Relaxed structures from a DFT study of the aqueous equilibrium [Co(CH2N5)(H2O)5]⁺ ⇌ [Co(CH2N5)(OH)(H2O)3] + H2O + H⁺; ligand, in any protonation state: 5-aminotetrazolate

They can include metastable forms and fragments. Learned potentials proposed many of the starting structures.

A dissolved species (1 C, 1 Co, 12 H, 5 N and 5 O atoms, charge +1, quartet), relaxed in B3LYP-D4 in a continuum of water:
24
pbc="F F F"
Co 0.521 0.314 -0.44
N -2.579 -1.173 0.266
C -1.713 -0.963 1.339
N -0.555 -0.298 1.22
N 0.003 -0.321 2.443
N -0.77 -0.989 3.247
N -1.866 -1.409 2.588
H -2.998 -0.301 -0.068
H -3.325 -1.828 0.502
O 1.659 0.979 -2.111
O 1.698 1.404 1.012
O -0.673 -0.857 -1.775
O -0.846 1.935 -0.729
O 1.923 -1.296 -0.277
H 1.184 1.522 -2.76
H 2.467 1.475 -1.9
H 1.45 0.974 1.858
H 2.66 1.301 0.935
H -0.218 -1.627 -2.152
H -1.423 -1.217 -1.237
H -0.689 2.496 -1.506
H -0.926 2.545 0.022
H 2.558 -1.37 -1.009
H 2.459 -1.296 0.533

A dissolved species (1 C, 1 Co, 10 H, 5 N and 4 O atoms, charge +1, quartet), relaxed in B3LYP-D4 in a continuum of water:
21
pbc="F F F"
Co -0.242 -1.161 0.197
N 1.61 3.797 -0.315
C 0.734 2.742 -0.327
N 1.061 1.474 -0.052
N -0.113 0.825 -0.121
N -1.088 1.643 -0.418
N -0.594 2.866 -0.557
H 1.315 4.612 -0.846
H 2.588 3.555 -0.452
O -0.211 -2.487 -1.354
O -2.349 -0.885 -0.348
O 1.812 -1.154 0.636
O -0.893 -1.907 1.977
H 2.396 -1.746 0.135
H -1.052 -2.888 -1.631
H -3.003 -1.157 0.316
H -0.291 -2.474 2.487
H 2.091 -0.236 0.42
H 0.452 -3.198 -1.357
H -2.445 0.087 -0.43
H -1.777 -2.306 2.042

A dissolved species (1 C, 1 Co, 12 H, 5 N and 5 O atoms, charge +1, quartet), relaxed in B3LYP-D4 in a continuum of water:
24
pbc="F F F"
Co -0.376 0.569 0.409
N 1.841 -0.805 -1.969
C 0.973 -1.683 -1.313
N -0.005 -1.265 -0.498
N -0.605 -2.381 -0.051
N 0 -3.417 -0.555
N 0.999 -3.016 -1.362
H 1.368 -0.293 -2.719
H 2.64 -1.296 -2.369
O -1.44 1.342 -1.251
O -2.184 -0.404 1.107
O 1.5 1.371 -0.23
O -0.728 2.456 1.356
O 0.578 -0.069 2.221
H -2.258 0.873 -1.484
H -1.676 2.283 -1.215
H -2.36 -0.319 2.058
H -1.981 -1.354 0.956
H 1.879 0.708 -0.863
H 1.463 2.211 -0.714
H -1.624 2.586 1.707
H -0.133 2.656 2.097
H 1.475 0.278 2.352
H 0.654 -1.031 2.332

A dissolved species (1 C, 1 Co, 12 H, 5 N and 5 O atoms, charge +1, quartet), relaxed in B3LYP-D4 in a continuum of water:
24
pbc="F F F"
Co 0.216 0.372 0.633
N -1.786 -0.282 -2.203
C -0.717 -1.151 -1.951
N 0.195 -0.92 -0.998
N 1.044 -1.959 -1.05
N 0.646 -2.784 -1.974
N -0.46 -2.305 -2.569
H -1.48 0.555 -2.708
H -2.513 -0.737 -2.757
O -0.694 -1.188 1.805
O 2.134 -0.521 1.072
O -1.758 1.076 0.248
O 0.243 1.65 2.347
O 1.136 1.965 -0.424
H -0.937 -0.945 2.713
H -0.171 -2.003 1.886
H 2.906 0.048 0.923
H 2.193 -1.238 0.402
H -2.031 0.648 -0.606
H -1.845 2.032 0.107
H 0.982 1.501 2.959
H -0.556 1.622 2.899
H 1.253 2.794 0.068
H 2 1.771 -0.823

A dissolved species (1 C, 1 Co, 12 H, 5 N and 5 O atoms, charge +1, quartet), relaxed in B3LYP-D4 in a continuum of water:
24
pbc="F F F"
Co 0.129 1.059 -0.465
N -0.524 -3.994 1.279
C -0.422 -2.625 1.301
N -0.241 -1.858 0.216
N -0.128 -0.62 0.719
N -0.234 -0.629 2.017
N -0.422 -1.884 2.428
H -0.852 -4.39 0.402
H -0.974 -4.403 2.094
O 2.262 1.144 -0.306
O 0.364 2.713 -1.77
O -1.987 1.282 -0.7
O 0.162 -0.327 -2.113
O 0.038 2.14 1.388
H 2.637 0.564 0.376
H 2.749 0.936 -1.119
H -0.459 3.131 -2.071
H 0.916 3.44 -1.436
H -2.329 1.051 -1.579
H -2.522 0.768 -0.073
H 0.057 -1.191 -1.653
H 0.986 -0.391 -2.622
H 0.838 2.64 1.617
H -0.044 1.441 2.071

A dissolved species (1 C, 1 Co, 12 H, 5 N and 5 O atoms, charge +1, quartet), relaxed in B3LYP-D4 in a continuum of water:
24
pbc="F F F"
Co 0.793 -0.304 0.736
N -3.148 1.493 -2.464
C -2.302 0.622 -1.822
N -1.292 0.992 -1.023
N -0.8 -0.173 -0.573
N -1.462 -1.182 -1.062
N -2.425 -0.721 -1.863
H -3.634 1.104 -3.269
H -2.768 2.42 -2.636
O -0.578 -0.323 2.382
O 2.335 -0.194 -0.74
O 2.408 -0.511 2.1
O 0.624 -2.44 0.613
O 0.715 1.851 0.674
H 2.878 -0.993 -0.841
H -1.172 0.444 2.428
H 1.392 -2.921 0.264
H 2.168 -0.682 3.025
H -0.003 2 0.013
H 2.031 0.028 -1.635
H -0.194 -0.408 3.27
H -0.104 -2.612 -0.015
H 1.505 2.28 0.309
H 3.032 0.232 2.128

A dissolved species (1 C, 1 Co, 12 H, 5 N and 5 O atoms, charge +1, quartet), relaxed in B3LYP-D4 in a continuum of water:
24
pbc="F F F"
Co -0.124 1.025 -0.426
N 1.136 -3.819 1.549
C 0.414 -2.68 1.286
N 0.836 -1.676 0.505
N -0.148 -0.769 0.597
N -1.103 -1.19 1.378
N -0.785 -2.401 1.837
H 1.824 -4.068 0.843
H 0.584 -4.613 1.865
O -1.105 0.164 -2.116
O -2.038 1.366 0.541
O -0.012 2.842 -1.519
O 0.772 2.095 1.182
O 1.789 0.402 -1.185
H -0.552 0.038 -2.904
H -1.521 -0.697 -1.95
H -2.79 1.458 -0.067
H -2.194 0.525 1.022
H -0.156 2.767 -2.477
H -0.612 3.546 -1.222
H 1.111 2.979 0.968
H 0.206 2.214 1.962
H 1.919 -0.461 -0.732
H 2.55 0.951 -0.937

A dissolved species (1 C, 1 Co, 12 H, 5 N and 5 O atoms, charge +1, quartet), relaxed in B3LYP-D4 in a continuum of water:
24
pbc="F F F"
Co 0.029 0.994 0.38
N -0.922 -3.983 -1.41
C -0.271 -2.795 -1.185
N -0.754 -1.792 -0.438
N 0.175 -0.832 -0.561
N 1.155 -1.221 -1.327
N 0.911 -2.463 -1.745
H -1.597 -4.248 -0.696
H -0.323 -4.753 -1.698
O 1.138 0.283 2.056
O -1.019 1.893 -1.242
O -1.798 0.266 1.25
O -0.225 2.846 1.405
O 1.861 1.463 -0.682
H 2.04 -0.021 1.864
H 1.219 0.882 2.816
H -0.501 2.018 -2.054
H -1.433 2.752 -1.06
H -2.604 0.768 1.052
H -1.905 -0.605 0.81
H 0.52 3.466 1.339
H -0.413 2.772 2.355
H 2.099 0.613 -1.108
H 2.619 1.696 -0.122

A dissolved species (1 C, 1 Co, 12 H, 5 N and 5 O atoms, charge +1, quartet), relaxed in B3LYP-D4 in a continuum of water:
24
pbc="F F F"
Co 0.78 0.121 -0.735
N -3.208 -1.225 2.618
C -2.237 -0.472 2.004
N -1.48 -0.895 0.982
N -0.641 0.128 0.766
N -0.869 1.107 1.595
N -1.876 0.766 2.4
H -3.613 -1.96 2.044
H -3.905 -0.689 3.13
O 1.216 2.123 -0.064
O -0.684 0.881 -2.103
O 2.352 -0.606 0.506
O 2.189 0.034 -2.323
O 0.1 -1.871 -1.168
H 0.625 2.243 0.709
H 2.116 2.267 0.269
H -0.388 1.021 -3.017
H -1.1 1.716 -1.834
H 3.177 -0.845 0.053
H 2.614 -0.02 1.234
H 2.864 0.732 -2.326
H 1.821 0.026 -3.222
H 0.743 -2.584 -1.029
H -0.598 -2 -0.487

A dissolved species (1 C, 1 Co, 10 H, 5 N and 4 O atoms, charge +1, quartet), relaxed in B3LYP-D4 in a continuum of water:
21
pbc="F F F"
Co 0.828 0.066 -0.11
N -2.031 -0.869 1.606
C -2.197 -0.186 0.401
N -1.172 0.118 -0.415
N -1.718 0.779 -1.455
N -2.994 0.886 -1.256
N -3.336 0.288 -0.098
H -1.776 -1.849 1.457
H -2.875 -0.835 2.178
O 1.807 1.854 0.081
O 0.656 -0.197 1.957
O 1.911 -1.612 -0.521
O 0.913 0.42 -2.278
H 2.377 2.184 -0.633
H 2.267 2.041 0.916
H -0.293 -0.427 2.138
H 1.188 -0.901 2.36
H 2.553 -1.936 0.133
H 2.336 -1.689 -1.392
H 1.536 1.097 -2.587
H 0.019 0.768 -2.48

A dissolved species (1 C, 1 Co, 12 H, 5 N and 5 O atoms, charge +1, quartet), relaxed in B3LYP-D4 in a continuum of water:
24
pbc="F F F"
Co -0.695 -0.225 -0.168
N 1.725 2.005 1.063
C 2.18 0.799 0.534
N 1.37 -0.084 -0.068
N 2.156 -1.117 -0.418
N 3.371 -0.874 -0.023
N 3.428 0.327 0.581
H 1.376 2.639 0.341
H 2.449 2.483 1.601
O -0.715 1.365 -1.605
O -0.289 -1.747 -1.651
O -0.975 1.237 1.366
O -2.809 -0.401 -0.34
O -0.799 -1.78 1.298
H -1.585 1.641 -1.937
H -0.173 1.21 -2.396
H -0.776 -2.578 -1.537
H 0.653 -1.965 -1.487
H -1.315 0.883 2.203
H -0.085 1.617 1.568
H -3.133 -1.171 -0.834
H -3.273 0.363 -0.72
H -1.694 -2.007 1.597
H -0.392 -2.621 1.033

A dissolved species (1 C, 1 Co, 12 H, 5 N and 5 O atoms, charge +1, quartet), relaxed in B3LYP-D4 in a continuum of water:
24
pbc="F F F"
Co -0.497 -0.461 0.366
N 2.52 0.381 -1.272
C 1.579 1.4 -1.086
N 0.345 1.17 -0.616
N -0.255 2.37 -0.57
N 0.587 3.279 -0.97
N 1.753 2.704 -1.31
H 3.462 0.759 -1.381
H 2.306 -0.182 -2.1
O -2.284 0.75 0.442
O 0.093 0.432 2.233
O -1.138 -1.414 -1.42
O -1.377 -2.102 1.414
O 1.349 -1.524 0.417
H -3.007 0.465 -0.139
H -1.973 1.611 0.083
H -0.264 1.321 2.395
H -0.118 -0.081 3.03
H -1.694 -0.885 -2.015
H -1.594 -2.265 -1.319
H -2.269 -1.936 1.76
H -0.865 -2.431 2.171
H 1.991 -0.969 -0.099
H 1.347 -2.394 -0.011

A dissolved species (1 C, 1 Co, 12 H, 5 N and 5 O atoms, charge +1, quartet), relaxed in B3LYP-D4 in a continuum of water:
24
pbc="F F F"
Co 1.053 -0.115 0.275
N -4.197 0.507 -0.762
C -2.912 0.026 -0.837
N -1.903 0.425 -0.052
N -0.846 -0.254 -0.523
N -1.185 -1.014 -1.526
N -2.49 -0.864 -1.759
H -4.906 -0.101 -1.166
H -4.464 0.887 0.142
O 1.716 -1.478 -1.245
O 0.632 -1.795 1.544
O 0.112 1.218 1.687
O 2.974 -0.06 1.174
O 1.609 1.568 -0.906
H 0.917 -1.674 -1.774
H 2.37 -1.135 -1.875
H -0.176 -1.714 2.076
H 1.332 -2.035 2.172
H -0.809 1.253 1.338
H 0.437 2.132 1.672
H 3.461 0.776 1.088
H 3.593 -0.75 0.884
H 1.133 2.391 -0.71
H 2.551 1.805 -0.914

A dissolved species (1 C, 1 Co, 12 H, 5 N and 5 O atoms, charge +1, quartet), relaxed in B3LYP-D4 in a continuum of water:
24
pbc="F F F"
Co 0.746 0.425 0.756
N -3.166 -1.562 -2.372
C -1.939 -1.089 -1.978
N -1.629 -0.723 -0.727
N -0.37 -0.271 -0.832
N 0.059 -0.355 -2.06
N -0.907 -0.869 -2.821
H -3.721 -1.993 -1.636
H -3.164 -2.097 -3.236
O 1.458 -1.492 1.364
O 0.043 2.423 0.51
O -1.029 -0.053 1.91
O 2.358 0.752 -0.632
O 1.992 1.158 2.318
H 0.965 -2.249 1.009
H 2.391 -1.671 1.163
H 0.696 3.071 0.199
H -0.724 2.523 -0.078
H -1.644 -0.352 1.201
H -1.459 0.713 2.322
H 2.022 0.411 -1.485
H 3.185 0.275 -0.461
H 2.11 2.122 2.347
H 1.726 0.906 3.217

A dissolved species with 12 outer waters (1 C, 1 Co, 36 H, 5 N and 17 O atoms, charge +1, quartet), relaxed in B3LYP-D4 in a continuum of water:
60
pbc="F F F"
Co 0.168 0.175 0.75
N -1.225 -4.784 -0.85
C -0.409 -3.737 -0.518
N -0.838 -2.56 -0.039
N 0.28 -1.819 0.063
N 1.314 -2.51 -0.315
N 0.927 -3.728 -0.698
H -2.135 -4.794 -0.397
H -0.775 -5.695 -0.889
O 1.487 -0.222 2.382
O -0.861 0.802 -1.015
O -1.639 -0.443 1.749
O -0.199 2.154 1.543
O 1.995 0.786 -0.324
H 2.294 -0.652 2.03
H 1.814 0.59 2.858
H -0.253 0.808 -1.8
H -1.31 1.673 -0.943
H -2.455 0.058 1.464
H -1.778 -1.351 1.414
H 0.611 2.694 1.384
H -0.344 2.187 2.524
H 1.835 0.672 -1.295
H 2.726 0.172 -0.082
O 0.644 -2.151 -3.571
H -0.339 -2.256 -3.615
H 0.935 -2.784 -2.894
O -2.259 2.936 -0.045
H -2.37 3.876 -0.25
H -1.547 2.873 0.637
O 1.065 0.44 -2.828
H 0.951 -0.501 -3.12
H 1.284 0.97 -3.629
O 2.354 2.038 3.615
H 2.444 2.572 2.798
H 1.473 2.277 3.972
O -0.377 2.177 4.249
H -0.577 1.225 4.44
H -1.016 2.704 4.751
O 3.503 -1.24 0.711
H 2.879 -1.867 0.256
H 4.393 -1.615 0.638
O -2.089 -2.37 -3.7
H -2.449 -1.92 -4.478
H -2.443 -1.872 -2.922
O 1.68 1.917 -5.073
H 1.062 2.649 -5.231
H 2.551 2.341 -5.026
O -3.808 0.747 0.716
H -3.417 1.591 0.401
H -3.753 0.147 -0.055
O -2.862 -1.063 -1.39
H -2.211 -0.325 -1.405
H -2.387 -1.709 -0.819
O 2.286 3.149 1.017
H 2.529 3.946 0.523
H 2.346 2.393 0.386
O -0.714 -0.523 4.359
H -1.192 -0.537 3.499
H 0.2 -0.713 4.085

A dissolved species with 12 outer waters (1 C, 1 Co, 36 H, 5 N and 17 O atoms, charge +1, quartet), relaxed in B3LYP-D4 in a continuum of water:
60
pbc="F F F"
Co 0.132 -0.218 -0.734
N -2.911 -1.727 0.026
C -1.846 -2.08 0.818
N -0.585 -1.649 0.621
N 0.15 -2.255 1.566
N -0.612 -3.013 2.289
N -1.881 -2.929 1.852
H -2.901 -0.734 -0.224
H -3.811 -2.038 0.384
O 0.838 1.22 -2.18
O 1.192 0.798 0.748
O -1.034 -1.123 -2.365
O -1.658 0.867 -0.306
O 1.891 -1.405 -1.223
H 0.172 1.365 -2.888
H 1.051 2.116 -1.791
H 1.053 0.646 1.709
H 2.121 1.085 0.595
H -0.499 -1.866 -2.755
H -1.835 -1.541 -1.999
H -1.881 1.624 -0.896
H -1.648 1.238 0.611
H 2.559 -0.866 -1.707
H 2.344 -1.707 -0.391
O -1.472 1.996 2.158
H -2.259 2.098 2.713
H -0.814 1.496 2.7
O 1.603 3.532 -1.071
H 0.867 3.727 -0.442
H 2.326 3.139 -0.542
O -0.725 4.036 0.315
H -1.255 3.754 -0.457
H -0.942 3.382 1.012
O -4.003 -4.292 3.014
H -4.321 -3.727 3.734
H -3.245 -3.788 2.613
O -2.178 2.996 -1.968
H -3.118 3.214 -2.056
H -1.949 2.471 -2.769
O 3.607 1.783 -0.038
H 4.446 1.78 0.446
H 3.775 1.326 -0.893
O -1.329 1.187 -3.857
H -1.393 0.271 -3.502
H -1.346 1.116 -4.823
O 0.683 -3.065 -3.051
H 1.122 -3.013 -3.913
H 1.29 -2.614 -2.418
O 3.431 0.474 -2.467
H 2.539 0.848 -2.657
H 3.917 0.458 -3.305
O 2.865 -2.182 1.187
H 1.915 -2.2 1.484
H 3.253 -1.409 1.625
O 0.531 0.598 3.407
H 1.048 1.153 4.009
H 0.336 -0.234 3.911
O -0.068 -1.706 4.784
H 0.683 -2.056 5.287
H -0.221 -2.361 4.068

A dissolved species (1 C, 1 Co, 9 H, 5 N and 4 O atoms, quartet), relaxed in B3LYP-D4 in a continuum of water:
20
pbc="F F F"
Co 0.566 -0.881 -0.11
N 0.445 2.519 0.683
C -0.697 1.944 0.129
N -0.734 0.682 -0.332
N -1.998 0.495 -0.762
N -2.682 1.576 -0.544
N -1.896 2.516 0.014
H 1.194 2.633 -0.005
H 0.246 3.425 1.108
O -0.916 -1.948 -1.509
O 2.049 -1.363 -1.196
O -0.289 -2.21 1.247
O 1.626 0.095 1.493
H -1.626 -1.269 -1.511
H -0.584 -1.974 -2.42
H 1.822 -1.869 -1.989
H -0.717 -2.995 0.869
H 0.258 -2.524 1.985
H 1.343 1.044 1.464
H 2.59 0.106 1.386

A dissolved species (1 C, 1 Co, 11 H, 5 N and 5 O atoms, quartet), relaxed in B3LYP-D4 in a continuum of water:
23
pbc="F F F"
Co -0.852 -0.533 0.045
N 2.625 -0.116 -0.563
C 1.944 0.947 0.024
N 0.615 0.958 0.201
N 0.347 2.125 0.817
N 1.46 2.764 1.019
N 2.494 2.053 0.531
H 2.328 -0.287 -1.526
H 3.636 0.016 -0.539
O 0.742 -2.068 0.238
O -2.237 1.239 0.245
O -1.011 -0.578 2.245
O -2.267 -1.814 -0.312
O -0.406 -0.478 -2.151
H 0.65 -2.771 -0.424
H 1.589 -1.61 0.014
H -2.593 1.545 -0.604
H -1.59 1.926 0.517
H -1.426 -1.393 2.571
H -1.559 0.141 2.6
H -3.059 -1.635 0.214
H -1.128 -0.859 -2.674
H -0.301 0.426 -2.488

A dissolved species (1 C, 1 Co, 7 H, 5 N and 3 O atoms, quartet), relaxed in B3LYP-D4 in a continuum of water:
17
pbc="F F F"
Co 0.021 1.022 -0.707
N 0.05 -2.254 0.098
C 0.511 -1.376 1.076
N 0.663 -0.054 0.865
N 1.077 0.459 2.041
N 1.147 -0.503 2.908
N 0.801 -1.677 2.339
H 0.692 -2.328 -0.696
H -0.121 -3.187 0.475
O 1.016 1.795 -2.1
O -1.005 2.573 0.207
O -1.485 -0.315 -1.221
H 1.429 1.164 -2.707
H -1.43 3.217 -0.383
H -0.489 3.098 0.842
H -1.199 -1.198 -0.871
H -1.676 -0.436 -2.166

A dissolved species (1 C, 1 Co, 7 H, 5 N and 3 O atoms, quartet), relaxed in B3LYP-D4 in a continuum of water:
17
pbc="F F F"
Co -1.108 -0.266 -0.918
N 1.574 -1.237 0.91
C 1.04 -0.064 1.237
N -0.033 0.507 0.657
N -0.251 1.684 1.288
N 0.61 1.869 2.211
N 1.433 0.792 2.205
H 2.419 -1.565 1.365
H 1.159 -1.725 0.094
O -0.621 1.114 -2.431
O -0.101 -1.898 -1.162
O -3.01 -0.167 -0.841
H 2.208 0.712 2.864
H -0.595 2.041 -2.143
H -1.192 1.104 -3.217
H -0.131 -2.292 -2.045
H -3.402 -0.609 -0.074

A dissolved species with 12 outer waters (1 C, 1 Co, 35 H, 5 N and 17 O atoms, quartet), relaxed in B3LYP-D4 in a continuum of water:
59
pbc="F F F"
Co -0.659 -0.456 0.888
N 2.806 0.427 1.378
C 1.889 1.473 1.167
N 0.573 1.271 1.01
N 0.037 2.476 0.803
N 0.989 3.367 0.846
N 2.17 2.776 1.065
H 3.373 0.266 0.533
H 3.449 0.656 2.138
O 1.041 -1.67 1.503
O -2.347 0.972 0.531
O -1.129 -0.302 3.015
O -1.924 -2.008 0.613
O -0.179 -0.42 -1.234
H 1.268 -2.409 0.886
H 1.814 -1.034 1.511
H -2.905 0.609 -0.193
H -1.952 1.817 0.248
H -0.869 -1.12 3.495
H -2.09 -0.158 3.16
H -2.168 -2.417 1.455
H -0.816 -0.868 -1.844
H 0.026 0.465 -1.646
O -3.746 0.577 2.896
H -4.434 -0.082 2.716
H -3.396 0.825 2.011
O 0.509 1.836 -2.49
H 1.423 2.111 -2.242
H -0.053 2.638 -2.376
O -3.687 -0.891 -0.947
H -4.61 -1.123 -0.771
H -3.124 -1.408 -0.281
O 1.485 -3.74 -0.225
H 0.555 -3.918 -0.53
H 1.841 -4.583 0.093
O 4.09 -0.016 -1.305
H 4.943 -0.308 -1.658
H 3.422 -0.696 -1.595
O 3.128 2.512 -1.79
H 3.028 2.846 -0.881
H 3.525 1.616 -1.667
O -1.906 -1.839 -2.842
H -2.693 -1.531 -2.34
H -1.646 -2.664 -2.374
O 0.322 5.675 -0.493
H 0.607 4.923 0.096
H -0.212 6.254 0.071
O -1.079 -3.816 -1.031
H -1.601 -4.624 -0.922
H -1.436 -3.151 -0.341
O -1.091 4.104 -2.258
H -1.934 3.881 -1.836
H -0.644 4.717 -1.621
O 2.143 -1.726 -2.011
H 2.107 -2.524 -1.442
H 1.327 -1.235 -1.75
O 0.159 -2.566 3.934
H 0.584 -2.375 3.063
H -0.302 -3.41 3.809

A dissolved species with 12 outer waters (1 C, 1 Co, 33 H, 5 N and 16 O atoms, quartet), relaxed in B3LYP-D4 in a continuum of water:
56
pbc="F F F"
Co 1.467 -1.289 0.394
N 2.217 2.063 1.184
C 0.906 1.748 0.908
N 0.498 0.525 0.522
N -0.837 0.609 0.402
N -1.214 1.807 0.715
N -0.151 2.559 1.035
H 2.864 1.774 0.437
H 2.347 3.042 1.434
O 0.667 -1.903 -1.457
O 3.347 -1.447 -0.168
O 0.632 -2.693 1.578
O 2.407 -0.524 2.441
H -0.316 -1.783 -1.467
H 1.01 -1.213 -2.092
H 3.423 -2.035 -0.934
H -0.066 -3.326 1.247
H 0.393 -2.399 2.491
H 2.559 0.433 2.292
H 3.303 -0.937 2.48
O -3.436 -3.273 -0.167
H -3.983 -2.917 0.55
H -2.994 -2.483 -0.576
O 3.625 0.962 -1.173
H 4.527 1.134 -1.48
H 3.632 0.032 -0.785
O 1.628 0.124 -2.969
H 0.912 0.803 -2.931
H 2.352 0.486 -2.409
O -1.99 -1.282 -1.253
H -1.706 -0.611 -0.581
H -2.302 -0.74 -2.017
O -4.825 1.726 -1.903
H -4.48 2.069 -1.037
H -5.495 1.068 -1.665
O 0.336 -1.416 3.959
H 0.613 -1.874 4.767
H 1.153 -0.991 3.604
O -1.171 -4.469 0.758
H -2.015 -4.066 0.428
H -0.831 -4.989 0.013
O -2.757 0.533 -3.164
H -3.015 0.32 -4.074
H -3.548 0.975 -2.75
O -3.805 2.736 0.413
H -2.884 2.391 0.566
H -4.307 2.482 1.202
O 4.759 -1.855 1.992
H 5.556 -1.305 1.968
H 4.334 -1.753 1.083
O -0.421 1.979 -2.891
H -0.474 2.431 -2.036
H -1.276 1.492 -2.978
O -0.395 5.247 1.734
H -0.471 5.729 0.897
H -0.303 4.295 1.468
